Relaxed structures: F-43m BeTe(110) on Fm-3m Na2O(110)

3 cells of BeTe(110) on 3 of Na2O(110), with [1-1-2] along [1-1-2]; the film is strained by −3.3% and −3.3% in the plane and +2.0% along its normal. The learned potential PET-MAD placed the film on the substrate, for up to three pairs of terminations. DFT then relaxed up to 6 Å on each side of the interface, with the rest of the substrate held and the rest of the film rigid, and the same atoms of each slab alone.

The interface (30 Be, 60 Na, 30 O and 30 Te atoms), relaxed in r2SCAN+rVV10:
150
Lattice="3.8615 5.461 0 -7.723 5.461 0 0 0 51.84" pbc="T T F"
Na 0.003 1.464 6.626
Na -3.86 3.99 6.629
Na 0.002 3.99 6.629
Na -3.859 6.925 6.626
Na 0.003 6.925 6.626
Na -3.86 9.451 6.629
O -1.929 2.729 6.781
O -5.791 8.19 6.781
O -1.929 8.19 6.781
O 0 -0.001 8.517
O -3.861 5.46 8.517
O 0 5.46 8.517
Na -5.792 4.098 8.601
Na -1.931 4.098 8.601
Na 1.931 4.098 8.601
Na -5.791 6.821 8.603
Na -1.93 6.821 8.603
Na 1.932 6.821 8.603
Na 0 1.367 10.512
O -1.929 2.73 10.53
Na -3.862 4.093 10.513
Na 0 4.093 10.513
Na -3.861 6.829 10.512
Na 0 6.829 10.512
O -5.791 8.191 10.53
O -1.929 8.191 10.53
Na -3.862 9.554 10.513
O 0 0 12.432
Na -1.931 1.365 12.432
Na -5.792 4.096 12.432
Na -1.931 4.096 12.432
Na 1.931 4.096 12.432
O -3.861 5.461 12.432
O 0 5.461 12.432
Na -5.792 6.826 12.432
Na -1.931 6.826 12.432
Na 0 1.365 14.363
O -1.931 2.73 14.363
O 1.931 2.73 14.363
Na -3.861 4.096 14.363
Na 0 4.096 14.363
Na -3.861 6.826 14.363
Na 0 6.826 14.363
O -1.931 8.191 14.363
Na -3.861 9.557 14.363
O 0 0 16.294
Na -1.931 1.365 16.294
Na -5.792 4.096 16.294
Na -1.931 4.096 16.294
Na 1.931 4.096 16.294
O -3.861 5.461 16.294
O 0 5.461 16.294
Na -5.792 6.826 16.294
Na -1.931 6.826 16.294
Na 0 1.365 18.224
O -1.931 2.73 18.224
O 1.931 2.73 18.224
Na -3.861 4.096 18.224
Na 0 4.096 18.224
Na -3.861 6.826 18.224
Na 0 6.826 18.224
O -1.931 8.191 18.224
Na -3.861 9.557 18.224
Na -5.816 4.122 20.118
Na -1.916 4.104 20.143
Na 1.954 4.091 20.148
O 0.003 5.449 20.137
Na -1.923 6.84 20.123
O -3.841 5.475 20.155
O 3.84 5.464 20.192
Na -5.76 6.819 20.21
Na 1.883 6.834 20.185
Na -3.91 4.077 21.982
Na 0.084 4.081 22.009
O -1.919 8.246 21.976
Na -0.047 1.332 22.086
O -1.914 2.755 22.132
Na -3.842 9.479 22.125
Na -0.132 6.829 22.152
Na -3.717 6.851 22.18
O -5.809 8.113 22.186
Na -1.836 4.426 23.751
O -3.985 5.378 23.892
O 0.11 5.448 23.867
Na -5.863 6.646 24.018
Na -2.045 1.456 24.102
Na 1.736 4.003 24.142
Na -1.699 8.993 24.142
O -3.703 10.644 24.069
Be -3.62 5.838 25.217
Be -3.872 10.229 25.454
Na -0.392 6.046 25.981
Te -3.988 7.927 26.346
Te -2.797 4.003 26.586
Te 2.613 6.104 26.925
Be -0.854 2.898 27.28
Te -5.714 5.195 28.69
Te -0.635 7.006 28.845
Be -4.969 7.438 28.76
Te 0.789 3.416 28.861
Be -3.814 3.82 28.926
Be 1.354 5.737 29.003
Te -3.744 7.971 30.812
Be -2.989 10.259 30.799
Be -0.505 2.959 30.909
Te -2.457 4.311 30.861
Te 2.736 6.129 30.906
Be -1.785 6.599 30.884
Te 0.776 3.407 32.891
Be -3.693 3.874 32.893
Te -5.66 5.227 32.891
Be 1.456 5.694 32.893
Te -0.512 7.047 32.891
Be -4.98 7.515 32.893
Be -0.475 2.964 34.927
Te -2.442 4.317 34.926
Te 2.706 6.137 34.926
Be -1.762 6.605 34.927
Te -3.73 7.958 34.926
Be -3.049 10.245 34.927
Te 0.776 3.407 36.961
Be -3.693 3.874 36.962
Te -5.66 5.227 36.961
Be 1.456 5.694 36.962
Te -0.512 7.047 36.961
Be -4.98 7.515 36.962
Be -0.475 2.964 38.997
Te -2.442 4.317 38.996
Te 2.706 6.137 38.996
Be -1.762 6.605 38.997
Te -3.73 7.958 38.996
Be -3.049 10.245 38.997
Te 0.762 3.403 41.036
Be -3.707 3.871 40.995
Te -5.674 5.223 41.036
Be 1.442 5.692 40.995
Te -0.525 7.043 41.036
Be -4.994 7.512 40.995
Te -2.45 4.316 43.014
Te 2.699 6.136 43.014
Te -3.737 7.957 43.014
Be -0.464 2.971 43.129
Be -1.751 6.612 43.129
Be -3.039 10.252 43.129
Be -4.101 3.729 44.597
Be 1.047 5.55 44.597
Be -5.388 7.37 44.597
Te 0.638 3.358 45.276
Te -5.798 5.178 45.276
Te -0.649 6.998 45.276

The strained slab of F-43m BeTe(110) alone (30 Be and 30 Te atoms), relaxed in r2SCAN+rVV10:
60
Lattice="3.8615 5.461 0 -7.723 5.461 0 0 0 32" pbc="T T F"
Te -2.566 4.296 6.658
Te 2.583 6.116 6.658
Te -3.853 7.936 6.659
Be -0.854 2.853 7.325
Be -2.141 6.494 7.325
Be -3.429 10.134 7.325
Be -3.674 3.904 8.814
Be 1.475 5.725 8.814
Be -4.961 7.545 8.814
Te 0.782 3.433 8.918
Te -5.653 5.252 8.918
Te -0.505 7.073 8.918
Be -0.476 2.987 10.944
Te -2.448 4.338 10.902
Te 2.701 6.158 10.902
Be -1.763 6.628 10.944
Te -3.735 7.979 10.901
Be -3.05 10.269 10.944
Te 0.783 3.432 12.949
Be -3.685 3.9 12.95
Te -5.653 5.253 12.949
Be 1.463 5.72 12.95
Te -0.504 7.073 12.949
Be -4.972 7.54 12.95
Be -0.467 2.989 14.985
Te -2.435 4.342 14.984
Te 2.714 6.163 14.984
Be -1.754 6.63 14.985
Te -3.722 7.983 14.984
Be -3.042 10.271 14.985
Te 0.783 3.432 17.018
Be -3.685 3.9 17.02
Te -5.653 5.253 17.018
Be 1.463 5.72 17.02
Te -0.504 7.073 17.018
Be -4.972 7.54 17.02
Be -0.467 2.989 19.055
Te -2.435 4.342 19.053
Te 2.714 6.163 19.053
Be -1.754 6.63 19.055
Te -3.722 7.983 19.053
Be -3.042 10.271 19.055
Te 0.769 3.428 21.093
Be -3.7 3.897 21.053
Te -5.667 5.248 21.093
Be 1.449 5.717 21.053
Te -0.518 7.069 21.093
Be -4.987 7.537 21.053
Te -2.442 4.341 23.072
Te 2.706 6.162 23.072
Te -3.73 7.982 23.072
Be -0.457 2.996 23.186
Be -1.744 6.637 23.186
Be -3.031 10.278 23.186
Be -4.094 3.755 24.655
Be 1.055 5.575 24.655
Be -5.381 7.395 24.655
Te 0.645 3.383 25.334
Te -5.791 5.203 25.334
Te -0.642 7.024 25.334
